Relaxed surfaces of Ag2Au8Al (C2/m)

Miller indices refer to the conventional cell with roughly a = 14.7 Å, b = 4.2 Å, c = 6.6 Å, beta = 106.8°. A slab's termination, or an adsorbate's site, needn't be the most stable one. Unless it was free, the lattice is the bulk crystal's, which may come from another functional.

A (51-1) slab with H added as an adsorbate (8 Ag, 4 Al, 32 Au and 1 H atoms), relaxed in RPBE with the first 22 atoms held:
45
Lattice="7.8094 0 0 0.3962 10.6068 0 0 0 21.7408" pbc="T T F"
Ag 0.459 6.033 5.847
Au 6.56 1.11 5.892
Au 3.767 1.969 5.916
Au 2.699 7.952 5.927
Au 7.851 9.027 5.887
Au 4.845 9.81 5.877
Au 1.036 2.753 6.004
Ag 3.324 4.931 5.989
Au 5.513 7 5.979
Au 6.161 3.891 6.144
Al 1.78 0.111 6.221
Au 1.492 4.636 8.236
Ag 0.981 7.606 8.308
Au 0.062 0.041 8.42
Al 7.259 2.781 8.434
Au 6.568 5.652 8.36
Au 3.812 6.65 8.374
Ag 6.044 8.708 8.351
Au 5.156 1.01 8.53
Au 4.377 3.819 8.547
Au 3.253 9.617 8.46
Au 2.279 1.86 8.551
Au 7.827 4.4 10.68
Al 4.838 5.497 10.725
Au 2.1 6.385 10.706
Au 6.979 7.197 10.729
Au 4.291 8.255 10.85
Au 1.498 9.219 10.777
Ag 3.365 0.635 10.929
Au 0.484 1.569 10.869
Au 5.599 2.577 10.876
Ag 6.523 10.107 10.903
Au 2.881 3.589 11.026
Au 5.978 4.461 12.976
Al 2.603 8.068 13.034
Au 1.587 0.416 13.287
Au 6.642 1.156 13.344
Ag 0.983 3.289 13.253
Au 3.299 5.466 13.289
Au 0.548 6.163 13.321
Au 7.878 8.928 13.345
Ag 3.883 2.304 13.419
Au 5.57 7.217 13.379
Au 4.557 9.834 13.447
H 5.11 0.758 14.15

A (51-1) slab with H added as an adsorbate (8 Ag, 4 Al, 32 Au and 1 H atoms), relaxed in RPBE with the first 22 atoms held:
45
Lattice="7.8094 0 0 0.3962 10.6068 0 0 0 21.7408" pbc="T T F"
Ag 0.459 6.033 5.847
Au 6.56 1.11 5.892
Au 3.767 1.969 5.916
Au 2.699 7.952 5.927
Au 7.851 9.027 5.887
Au 4.845 9.81 5.877
Au 1.036 2.753 6.004
Ag 3.324 4.931 5.989
Au 5.513 7 5.979
Au 6.161 3.891 6.144
Al 1.78 0.111 6.221
Au 1.492 4.636 8.236
Ag 0.981 7.606 8.308
Au 0.062 0.041 8.42
Al 7.259 2.781 8.434
Au 6.568 5.652 8.36
Au 3.812 6.65 8.374
Ag 6.044 8.708 8.351
Au 5.156 1.01 8.53
Au 4.377 3.819 8.547
Au 3.253 9.617 8.46
Au 2.279 1.86 8.551
Au 7.765 4.399 10.712
Au 2.095 6.326 10.689
Au 7.027 7.222 10.697
Au 4.302 8.146 10.794
Au 1.489 9.191 10.755
Ag 3.375 0.603 10.922
Au 0.52 1.582 10.882
Au 5.587 2.619 10.904
Ag 6.521 10.178 10.907
Au 2.855 3.562 11.016
Al 5.014 5.345 11.008
Al 2.592 8.07 12.967
Au 1.67 0.151 13.277
Ag 1.061 3.298 13.28
Au 3.333 5.379 13.27
Au 0.657 6.289 13.334
Au 5.637 6.949 13.279
Au 7.635 9.001 13.316
Au 4.742 9.704 13.301
Au 6.676 1.156 13.424
Ag 3.85 2.091 13.397
Au 5.994 4.192 13.491
H 6.809 2.78 14.233

A (51-1) slab with H added as an adsorbate (8 Ag, 4 Al, 32 Au and 1 H atoms), relaxed in RPBE with the first 22 atoms held:
45
Lattice="7.8094 0 0 0.3962 10.6068 0 0 0 21.7408" pbc="T T F"
Ag 0.459 6.033 5.847
Au 6.56 1.11 5.892
Au 3.767 1.969 5.916
Au 2.699 7.952 5.927
Au 7.851 9.027 5.887
Au 4.845 9.81 5.877
Au 1.036 2.753 6.004
Ag 3.324 4.931 5.989
Au 5.513 7 5.979
Au 6.161 3.891 6.144
Al 1.78 0.111 6.221
Au 1.492 4.636 8.236
Ag 0.981 7.606 8.308
Au 0.062 0.041 8.42
Al 7.259 2.781 8.434
Au 6.568 5.652 8.36
Au 3.812 6.65 8.374
Ag 6.044 8.708 8.351
Au 5.156 1.01 8.53
Au 4.377 3.819 8.547
Au 3.253 9.617 8.46
Au 2.279 1.86 8.551
Au 7.763 4.375 10.709
Au 2.009 6.405 10.687
Au 6.988 7.209 10.716
Au 0.51 1.577 10.846
Al 4.923 5.407 10.794
Au 4.274 8.145 10.833
Au 1.507 9.28 10.813
Ag 3.355 0.613 10.945
Au 5.527 2.573 10.91
Ag 6.5 10.106 10.88
Au 2.821 3.624 10.979
Al 2.509 8.146 13.022
Au 5.984 4.289 13.136
Au 6.546 1.199 13.235
Au 3.346 5.551 13.177
Ag 0.983 3.288 13.297
Au 0.598 6.205 13.348
Au 4.722 9.731 13.302
Ag 3.852 2.225 13.448
Au 5.676 7.072 13.404
Au 7.722 9.005 13.358
Au 1.612 0.251 13.451
H 2.031 1.808 14.194

A (51-1) slab with H added as an adsorbate (8 Ag, 4 Al, 32 Au and 1 H atoms), relaxed in RPBE with the first 22 atoms held:
45
Lattice="7.8094 0 0 0.3962 10.6068 0 0 0 21.7408" pbc="T T F"
Ag 0.459 6.033 5.847
Au 6.56 1.11 5.892
Au 3.767 1.969 5.916
Au 2.699 7.952 5.927
Au 7.851 9.027 5.887
Au 4.845 9.81 5.877
Au 1.036 2.753 6.004
Ag 3.324 4.931 5.989
Au 5.513 7 5.979
Au 6.161 3.891 6.144
Al 1.78 0.111 6.221
Au 1.492 4.636 8.236
Ag 0.981 7.606 8.308
Au 0.062 0.041 8.42
Al 7.259 2.781 8.434
Au 6.568 5.652 8.36
Au 3.812 6.65 8.374
Ag 6.044 8.708 8.351
Au 5.156 1.01 8.53
Au 4.377 3.819 8.547
Au 3.253 9.617 8.46
Au 2.279 1.86 8.551
Au 7.888 4.396 10.696
Al 4.899 5.509 10.75
Au 2.095 6.399 10.704
Au 7.013 7.217 10.707
Au 5.663 2.602 10.827
Au 4.315 8.221 10.82
Au 1.499 9.234 10.765
Ag 3.411 0.659 10.936
Au 0.539 1.572 10.905
Ag 6.53 10.153 10.951
Au 2.98 3.623 11.073
Au 6.054 4.46 12.971
Al 2.519 8.174 13.016
Au 1.687 0.398 13.296
Ag 1.188 3.4 13.281
Au 3.4 5.624 13.251
Au 6.805 1.405 13.382
Au 0.648 6.295 13.385
Au 5.737 7.197 13.415
Au 7.797 9.107 13.394
Au 4.602 9.737 13.354
Ag 4 2.188 13.47
H 5.637 1.802 14.523

A (51-1) slab with Cl added as an adsorbate (8 Ag, 4 Al, 32 Au and 1 Cl atoms), relaxed in RPBE with the first 22 atoms held:
45
Lattice="7.8094 0 0 0.3962 10.6068 0 0 0 21.7408" pbc="T T F"
Ag 0.459 6.033 5.847
Au 6.56 1.11 5.892
Au 3.767 1.969 5.916
Au 2.699 7.952 5.927
Au 7.851 9.027 5.887
Au 4.845 9.81 5.877
Au 1.036 2.753 6.004
Ag 3.324 4.931 5.989
Au 5.513 7 5.979
Au 6.161 3.891 6.144
Al 1.78 0.111 6.221
Au 1.492 4.636 8.236
Ag 0.981 7.606 8.308
Au 0.062 0.041 8.42
Al 7.259 2.781 8.434
Au 6.568 5.652 8.36
Au 3.812 6.65 8.374
Ag 6.044 8.708 8.351
Au 5.156 1.01 8.53
Au 4.377 3.819 8.547
Au 3.253 9.617 8.46
Au 2.279 1.86 8.551
Au 7.78 4.401 10.68
Au 2.076 6.372 10.667
Au 7.025 7.231 10.713
Al 4.88 5.482 10.763
Au 4.286 8.19 10.822
Au 1.508 9.197 10.785
Ag 3.362 0.609 10.919
Au 0.545 1.581 10.852
Au 5.581 2.559 10.884
Ag 6.521 10.122 10.886
Au 2.874 3.612 11.035
Au 5.975 4.36 13.05
Au 6.652 1.2 13.239
Ag 0.998 3.292 13.237
Au 3.325 5.623 13.196
Au 1.657 0.285 13.283
Au 0.598 6.235 13.277
Au 5.656 7.144 13.341
Au 7.784 9.011 13.336
Au 4.673 9.78 13.296
Ag 3.903 2.172 13.38
Al 2.526 8.14 13.957
Cl 2.644 8.19 16.11

A (51-1) slab with Cl added as an adsorbate (8 Ag, 4 Al, 32 Au and 1 Cl atoms), relaxed in RPBE with the first 22 atoms held:
45
Lattice="7.8094 0 0 0.3962 10.6068 0 0 0 21.7408" pbc="T T F"
Ag 0.459 6.033 5.847
Au 6.56 1.11 5.892
Au 3.767 1.969 5.916
Au 2.699 7.952 5.927
Au 7.851 9.027 5.887
Au 4.845 9.81 5.877
Au 1.036 2.753 6.004
Ag 3.324 4.931 5.989
Au 5.513 7 5.979
Au 6.161 3.891 6.144
Al 1.78 0.111 6.221
Au 1.492 4.636 8.236
Ag 0.981 7.606 8.308
Au 0.062 0.041 8.42
Al 7.259 2.781 8.434
Au 6.568 5.652 8.36
Au 3.812 6.65 8.374
Ag 6.044 8.708 8.351
Au 5.156 1.01 8.53
Au 4.377 3.819 8.547
Au 3.253 9.617 8.46
Au 2.279 1.86 8.551
Au 7.857 4.428 10.7
Al 4.803 5.527 10.659
Au 6.961 7.232 10.706
Au 4.283 8.278 10.796
Au 1.458 9.177 10.758
Ag 6.52 10.157 10.847
Au 0.558 1.62 10.868
Au 5.588 2.575 10.89
Au 2.158 6.373 10.897
Ag 3.351 0.687 10.961
Au 2.901 3.652 11.106
Au 5.76 4.506 12.893
Al 2.626 8.282 13.017
Au 6.631 1.207 13.229
Au 0.246 6.228 13.206
Au 1.601 0.233 13.285
Ag 0.875 3.311 13.279
Au 7.637 9.01 13.326
Au 4.757 9.959 13.344
Au 5.357 7.217 13.395
Ag 3.9 2.206 13.5
Au 2.904 6.057 14.058
Cl 2.633 3.774 15.286

A (51-1) slab (8 Ag, 4 Al and 32 Au atoms), relaxed in RPBE with the first 22 atoms held:
44
Lattice="7.8094 0 0 0.3962 10.6068 0 0 0 21.7408" pbc="T T F"
Ag 0.459 6.033 5.847
Au 6.56 1.11 5.892
Au 3.767 1.969 5.916
Au 2.699 7.952 5.927
Au 7.851 9.027 5.887
Au 4.845 9.81 5.877
Au 1.036 2.753 6.004
Ag 3.324 4.931 5.989
Au 5.513 7 5.979
Au 6.161 3.891 6.144
Al 1.78 0.111 6.221
Au 1.492 4.636 8.236
Ag 0.981 7.606 8.308
Au 0.062 0.041 8.42
Al 7.259 2.781 8.434
Au 6.568 5.652 8.36
Au 3.812 6.65 8.374
Ag 6.044 8.708 8.351
Au 5.156 1.01 8.53
Au 4.377 3.819 8.547
Au 3.253 9.617 8.46
Au 2.279 1.86 8.551
Au 7.784 4.403 10.686
Au 2.06 6.379 10.699
Au 6.996 7.216 10.721
Al 4.904 5.442 10.77
Au 4.284 8.182 10.827
Au 1.48 9.22 10.773
Ag 3.363 0.622 10.931
Au 0.542 1.587 10.86
Au 5.585 2.574 10.885
Ag 6.505 10.129 10.893
Au 2.869 3.616 11.018
Al 2.536 8.136 13.016
Au 5.988 4.353 13.08
Au 1.64 0.299 13.309
Au 6.641 1.232 13.255
Ag 1.015 3.309 13.252
Au 3.307 5.517 13.253
Au 4.69 9.808 13.337
Ag 3.885 2.195 13.393
Au 0.57 6.252 13.354
Au 5.606 7.129 13.372
Au 7.717 9.033 13.373

A (51-1) slab with CO added as an adsorbate (6 Ag, 3 Al, 24 Au, 1 C and 1 O atoms), relaxed in RPBE with the first 22 atoms held:
35
Lattice="7.8094 0 0 0.3962 10.6068 0 0 0 19.3236" pbc="T T F"
Au 3.725 1.917 5.876
Ag 3.287 4.969 5.854
Ag 0.44 6.148 5.882
Au 5.501 6.98 5.945
Au 4.855 9.764 5.86
Au 6.446 1.156 5.957
Au 1.012 2.603 5.961
Au 6.255 3.985 6.02
Au 2.674 7.967 5.96
Au 7.818 9.06 5.961
Al 1.841 0.045 6.268
Au 1.437 4.598 8.119
Au 4.358 3.75 8.253
Au 3.753 6.599 8.304
Au 0.083 0.024 8.406
Al 7.222 2.813 8.412
Au 6.552 5.602 8.417
Ag 6.042 8.666 8.374
Ag 0.989 7.567 8.45
Au 3.278 9.634 8.52
Au 2.277 1.877 8.57
Au 5.198 1.029 8.705
Al 4.804 5.673 10.582
Au 0.307 1.669 10.762
Au 5.641 3.138 10.83
Au 2.941 3.82 10.894
Au 0.233 4.503 10.901
Au 7.033 7.175 10.89
Au 4.368 8.282 10.871
Au 1.519 9.271 10.856
Ag 6.606 10.063 10.914
Ag 3.381 0.691 11.006
Au 2.162 6.536 11.008
C 3.361 0.877 13.175
O 3.352 0.869 14.317

A (51-1) slab with CO added as an adsorbate (6 Ag, 3 Al, 24 Au, 1 C and 1 O atoms), relaxed in RPBE with the first 22 atoms held:
35
Lattice="7.8094 0 0 0.3962 10.6068 0 0 0 19.3236" pbc="T T F"
Au 3.725 1.917 5.876
Ag 3.287 4.969 5.854
Ag 0.44 6.148 5.882
Au 5.501 6.98 5.945
Au 4.855 9.764 5.86
Au 6.446 1.156 5.957
Au 1.012 2.603 5.961
Au 6.255 3.985 6.02
Au 2.674 7.967 5.96
Au 7.818 9.06 5.961
Al 1.841 0.045 6.268
Au 1.437 4.598 8.119
Au 4.358 3.75 8.253
Au 3.753 6.599 8.304
Au 0.083 0.024 8.406
Al 7.222 2.813 8.412
Au 6.552 5.602 8.417
Ag 6.042 8.666 8.374
Ag 0.989 7.567 8.45
Au 3.278 9.634 8.52
Au 2.277 1.877 8.57
Au 5.198 1.029 8.705
Al 4.806 5.607 10.57
Au 5.634 3.034 10.822
Au 0.203 4.477 10.811
Au 1.522 9.152 10.84
Au 0.379 1.635 10.907
Au 2.94 3.714 10.919
Au 7.02 7.146 10.889
Au 4.354 8.259 10.879
Ag 6.596 10.03 10.904
Ag 3.433 0.623 10.951
Au 2.203 6.435 10.989
C 0.769 1.299 12.911
O 0.647 1.362 14.053

A (51-1) slab with CO added as an adsorbate (6 Ag, 3 Al, 24 Au, 1 C and 1 O atoms), relaxed in RPBE with the first 22 atoms held:
35
Lattice="7.8094 0 0 0.3962 10.6068 0 0 0 19.3236" pbc="T T F"
Au 3.725 1.917 5.876
Ag 3.287 4.969 5.854
Ag 0.44 6.148 5.882
Au 5.501 6.98 5.945
Au 4.855 9.764 5.86
Au 6.446 1.156 5.957
Au 1.012 2.603 5.961
Au 6.255 3.985 6.02
Au 2.674 7.967 5.96
Au 7.818 9.06 5.961
Al 1.841 0.045 6.268
Au 1.437 4.598 8.119
Au 4.358 3.75 8.253
Au 3.753 6.599 8.304
Au 0.083 0.024 8.406
Al 7.222 2.813 8.412
Au 6.552 5.602 8.417
Ag 6.042 8.666 8.374
Ag 0.989 7.567 8.45
Au 3.278 9.634 8.52
Au 2.277 1.877 8.57
Au 5.198 1.029 8.705
Al 4.801 5.543 10.566
Au 5.657 2.945 10.847
Au 0.19 4.412 10.775
Au 4.362 8.233 10.842
Au 2.196 6.39 10.915
Au 7.012 7.114 10.862
Ag 6.587 10.04 10.888
Ag 3.482 0.693 10.971
Au 2.939 3.659 10.961
Au 1.526 9.098 11.045
Au 0.522 1.684 11.156
C 0.899 0.07 12.502
O 0.922 0.01 13.674

A (51-1) slab with CO2H added as an adsorbate (6 Ag, 3 Al, 24 Au, 1 C, 1 H and 2 O atoms), relaxed in RPBE with the first 22 atoms held:
37
Lattice="7.8094 0 0 0.3962 10.6068 0 0 0 19.3236" pbc="T T F"
Au 3.725 1.917 5.876
Ag 3.287 4.969 5.854
Ag 0.44 6.148 5.882
Au 5.501 6.98 5.945
Au 4.855 9.764 5.86
Au 6.446 1.156 5.957
Au 1.012 2.603 5.961
Au 6.255 3.985 6.02
Au 2.674 7.967 5.96
Au 7.818 9.06 5.961
Al 1.841 0.045 6.268
Au 1.437 4.598 8.119
Au 4.358 3.75 8.253
Au 3.753 6.599 8.304
Au 0.083 0.024 8.406
Al 7.222 2.813 8.412
Au 6.552 5.602 8.417
Ag 6.042 8.666 8.374
Ag 0.989 7.567 8.45
Au 3.278 9.634 8.52
Au 2.277 1.877 8.57
Au 5.198 1.029 8.705
Au 0.191 4.29 10.696
Au 4.309 8.213 10.742
Au 5.586 2.94 10.839
Au 0.434 1.488 10.895
Au 2.2 6.339 10.91
Au 7.093 7.113 10.851
Au 1.519 9.209 10.889
Ag 6.567 10.049 10.92
Ag 3.37 0.593 10.99
Au 2.867 3.532 11.034
Al 4.668 5.439 11.13
C 6.433 6.539 12.769
O 5.39 5.821 12.886
H 7.812 7.39 13.712
O 7.024 6.854 13.925

A (51-1) slab with CO2H added as an adsorbate (6 Ag, 3 Al, 24 Au, 1 C, 1 H and 2 O atoms), relaxed in RPBE with the first 22 atoms held:
37
Lattice="7.8094 0 0 0.3962 10.6068 0 0 0 19.3236" pbc="T T F"
Au 3.725 1.917 5.876
Ag 3.287 4.969 5.854
Ag 0.44 6.148 5.882
Au 5.501 6.98 5.945
Au 4.855 9.764 5.86
Au 6.446 1.156 5.957
Au 1.012 2.603 5.961
Au 6.255 3.985 6.02
Au 2.674 7.967 5.96
Au 7.818 9.06 5.961
Al 1.841 0.045 6.268
Au 1.437 4.598 8.119
Au 4.358 3.75 8.253
Au 3.753 6.599 8.304
Au 0.083 0.024 8.406
Al 7.222 2.813 8.412
Au 6.552 5.602 8.417
Ag 6.042 8.666 8.374
Ag 0.989 7.567 8.45
Au 3.278 9.634 8.52
Au 2.277 1.877 8.57
Au 5.198 1.029 8.705
Al 4.816 5.575 10.568
Au 5.663 3.035 10.792
Au 0.245 4.397 10.789
Au 7.061 7.103 10.872
Au 4.393 8.223 10.878
Au 1.584 9.135 10.856
Ag 6.635 9.999 10.932
Ag 3.466 0.595 10.981
Au 0.627 1.491 10.975
Au 2.959 3.667 10.985
Au 2.22 6.4 10.96
C 0.142 1.332 13.028
O 7.07 0.595 13.416
H 1.473 2.644 13.381
O 0.854 2.088 13.899

A (51-1) slab (6 Ag, 3 Al and 24 Au atoms), relaxed in RPBE with the first 22 atoms held:
33
Lattice="7.8094 0 0 0.3962 10.6068 0 0 0 19.3236" pbc="T T F"
Au 3.725 1.917 5.876
Ag 3.287 4.969 5.854
Ag 0.44 6.148 5.882
Au 5.501 6.98 5.945
Au 4.855 9.764 5.86
Au 6.446 1.156 5.957
Au 1.012 2.603 5.961
Au 6.255 3.985 6.02
Au 2.674 7.967 5.96
Au 7.818 9.06 5.961
Al 1.841 0.045 6.268
Au 1.437 4.598 8.119
Au 4.358 3.75 8.253
Au 3.753 6.599 8.304
Au 0.083 0.024 8.406
Al 7.222 2.813 8.412
Au 6.552 5.602 8.417
Ag 6.042 8.666 8.374
Ag 0.989 7.567 8.45
Au 3.278 9.634 8.52
Au 2.277 1.877 8.57
Au 5.198 1.029 8.705
Al 4.769 5.589 10.573
Au 0.369 1.628 10.811
Au 7.975 4.458 10.848
Au 5.594 3.02 10.876
Au 7.003 7.162 10.873
Au 4.343 8.263 10.881
Au 1.513 9.251 10.876
Ag 3.349 0.657 10.976
Au 2.889 3.711 10.951
Au 2.151 6.467 10.964
Ag 6.577 10.073 10.95

A (112) slab (6 Ag, 3 Al and 24 Au atoms), relaxed in RPBE:
33
Lattice="7.8003 0 0 -0.5511 10.6767 0 0 0 19.4555" pbc="T T F"
Au 6.12 0.577 7.107
Ag 2.753 10.069 7.111
Au 1.096 1.317 7.187
Au 3.88 2.344 7.225
Au 1.502 4.109 7.202
Au 4.134 5.192 7.169
Ag 1.928 7.066 7.236
Au -0.147 9.236 7.348
Au 6.925 5.664 7.375
Au 5.069 7.868 7.431
Al 6.842 3.041 7.641
Au 4.426 0.641 9.535
Au 3.094 8.495 9.508
Au 5.095 3.748 9.614
Au 0.327 7.409 9.616
Ag 2.261 2.622 9.723
Al 5.522 6.54 9.728
Ag 0.983 10.457 9.733
Au 2.918 5.67 9.839
Au 5.95 9.331 9.841
Au 7.17 1.762 9.921
Au 0.15 4.584 9.947
Al 4.202 10.038 11.815
Au 5.976 5.211 12.024
Au 3.392 3.843 12.108
Au 4.119 7.415 12.081
Au 7.716 0.059 12.231
Ag 1.316 6.013 12.22
Au 2.699 1.085 12.269
Au 5.476 1.825 12.348
Ag 0.491 3.011 12.344
Au 6.911 7.887 12.287
Au 1.742 8.971 12.253

A (112) slab with CO added as an adsorbate (6 Ag, 3 Al, 24 Au, 1 C and 1 O atoms), relaxed in RPBE with the first 22 atoms held:
35
Lattice="7.8003 0 0 -0.5511 10.6767 0 0 0 19.4555" pbc="T T F"
Au 6.12 0.577 5.857
Au 1.096 1.317 5.937
Au 4.134 5.192 5.919
Ag 2.753 10.069 5.861
Au 3.88 2.344 5.975
Au 1.502 4.109 5.952
Ag 1.928 7.066 5.986
Au 6.925 5.664 6.125
Au -0.147 9.236 6.098
Au 5.069 7.868 6.181
Al 6.842 3.041 6.391
Au 4.426 0.641 8.285
Au 3.094 8.495 8.258
Au 5.095 3.748 8.364
Au 0.327 7.409 8.366
Ag 2.261 2.622 8.473
Al 5.522 6.54 8.478
Ag 0.983 10.457 8.483
Au 2.918 5.67 8.589
Au 5.95 9.331 8.591
Au 7.17 1.762 8.671
Au 0.15 4.584 8.697
Al 4.342 10.174 10.603
Au 4.334 7.477 10.724
Au 6.005 5.121 10.811
Au 7.573 0.085 10.941
Au 3.379 3.845 10.88
Au 2.731 1.079 10.954
Ag 1.354 5.885 10.951
Au 1.93 8.955 11.005
Ag 0.522 3 11.118
Au 5.499 2.03 11.164
Au 6.98 7.754 11.385
C 0.707 8.417 12.686
O 0.822 8.474 13.849

A (112) slab with CO added as an adsorbate (6 Ag, 3 Al, 24 Au, 1 C and 1 O atoms), relaxed in RPBE with the first 22 atoms held:
35
Lattice="7.8003 0 0 -0.5511 10.6767 0 0 0 19.4555" pbc="T T F"
Au 6.12 0.577 5.857
Au 1.096 1.317 5.937
Au 4.134 5.192 5.919
Ag 2.753 10.069 5.861
Au 3.88 2.344 5.975
Au 1.502 4.109 5.952
Ag 1.928 7.066 5.986
Au 6.925 5.664 6.125
Au -0.147 9.236 6.098
Au 5.069 7.868 6.181
Al 6.842 3.041 6.391
Au 4.426 0.641 8.285
Au 3.094 8.495 8.258
Au 5.095 3.748 8.364
Au 0.327 7.409 8.366
Ag 2.261 2.622 8.473
Al 5.522 6.54 8.478
Ag 0.983 10.457 8.483
Au 2.918 5.67 8.589
Au 5.95 9.331 8.591
Au 7.17 1.762 8.671
Au 0.15 4.584 8.697
Al 4.244 10.149 10.616
Au 3.42 3.942 10.832
Au 6.009 5.191 10.811
Au 4.143 7.482 10.801
Ag 1.362 6.045 10.967
Au 6.937 7.838 11.043
Au 1.723 9.038 10.965
Au 6.918 10.646 10.99
Au 5.526 2.045 11.085
Ag 0.46 3.092 11.133
Au 2.847 1.098 11.334
C 1.539 1.949 12.827
O 1.463 1.938 13.986

A (112) slab with CO2H added as an adsorbate (6 Ag, 3 Al, 24 Au, 1 C, 1 H and 2 O atoms), relaxed in RPBE with the first 22 atoms held:
37
Lattice="7.8003 0 0 -0.5511 10.6767 0 0 0 19.4555" pbc="T T F"
Au 6.12 0.577 5.857
Au 1.096 1.317 5.937
Au 4.134 5.192 5.919
Ag 2.753 10.069 5.861
Au 3.88 2.344 5.975
Au 1.502 4.109 5.952
Ag 1.928 7.066 5.986
Au 6.925 5.664 6.125
Au -0.147 9.236 6.098
Au 5.069 7.868 6.181
Al 6.842 3.041 6.391
Au 4.426 0.641 8.285
Au 3.094 8.495 8.258
Au 5.095 3.748 8.364
Au 0.327 7.409 8.366
Ag 2.261 2.622 8.473
Al 5.522 6.54 8.478
Ag 0.983 10.457 8.483
Au 2.918 5.67 8.589
Au 5.95 9.331 8.591
Au 7.17 1.762 8.671
Au 0.15 4.584 8.697
Au 4.083 7.343 10.746
Au 5.908 5.059 10.835
Au 5.381 2.04 10.87
Au 3.233 3.878 10.924
Au 6.869 7.715 10.91
Au 1.712 8.909 10.921
Au 7.654 0.04 11.009
Au 2.672 1.067 10.954
Ag 1.301 5.967 11.013
Al 4.141 10.045 10.973
Ag 0.446 3.02 11.107
O 4.846 9.981 12.786
C 6.092 10.221 12.799
H -0.194 10.345 13.901
O 6.653 10.176 14.015

A (112) slab with CO2H added as an adsorbate (6 Ag, 3 Al, 24 Au, 1 C, 1 H and 2 O atoms), relaxed in RPBE with the first 22 atoms held:
37
Lattice="7.8003 0 0 -0.5511 10.6767 0 0 0 19.4555" pbc="T T F"
Au 6.12 0.577 5.857
Au 1.096 1.317 5.937
Au 4.134 5.192 5.919
Ag 2.753 10.069 5.861
Au 3.88 2.344 5.975
Au 1.502 4.109 5.952
Ag 1.928 7.066 5.986
Au 6.925 5.664 6.125
Au -0.147 9.236 6.098
Au 5.069 7.868 6.181
Al 6.842 3.041 6.391
Au 4.426 0.641 8.285
Au 3.094 8.495 8.258
Au 5.095 3.748 8.364
Au 0.327 7.409 8.366
Ag 2.261 2.622 8.473
Al 5.522 6.54 8.478
Ag 0.983 10.457 8.483
Au 2.918 5.67 8.589
Au 5.95 9.331 8.591
Au 7.17 1.762 8.671
Au 0.15 4.584 8.697
Au 3.229 0.873 10.834
Au 6.045 5.207 10.82
Au 3.999 7.274 10.814
Au 1.609 8.81 10.804
Au 3.445 3.922 10.875
Au 7.66 0.094 10.99
Ag 0.795 2.904 11.046
Ag 1.233 5.936 11.004
Au 5.804 2.32 11.109
Au 6.756 7.923 11.1
Al 4.746 9.736 11.201
C 3.69 0.302 12.808
O 4.109 10.175 12.978
H 2.36 1.304 13.674
O 3.085 0.701 13.927

A (112) slab (6 Ag, 3 Al and 24 Au atoms), relaxed in RPBE with the first 22 atoms held:
33
Lattice="7.8003 0 0 -0.5511 10.6767 0 0 0 19.4555" pbc="T T F"
Au 6.12 0.577 5.857
Au 1.096 1.317 5.937
Au 4.134 5.192 5.919
Ag 2.753 10.069 5.861
Au 3.88 2.344 5.975
Au 1.502 4.109 5.952
Ag 1.928 7.066 5.986
Au 6.925 5.664 6.125
Au -0.147 9.236 6.098
Au 5.069 7.868 6.181
Al 6.842 3.041 6.391
Au 4.426 0.641 8.285
Au 3.094 8.495 8.258
Au 5.095 3.748 8.364
Au 0.327 7.409 8.366
Ag 2.261 2.622 8.473
Al 5.522 6.54 8.478
Ag 0.983 10.457 8.483
Au 2.918 5.67 8.589
Au 5.95 9.331 8.591
Au 7.17 1.762 8.671
Au 0.15 4.584 8.697
Al 4.317 10.131 10.613
Au 5.95 5.207 10.779
Au 4.151 7.495 10.823
Au 3.385 3.861 10.878
Au 7.673 0.059 10.992
Au 2.762 1.088 10.999
Ag 1.344 6.011 10.975
Au 6.942 7.872 11.031
Au 1.755 8.996 10.973
Au 5.53 1.957 11.143
Ag 0.545 3.012 11.095
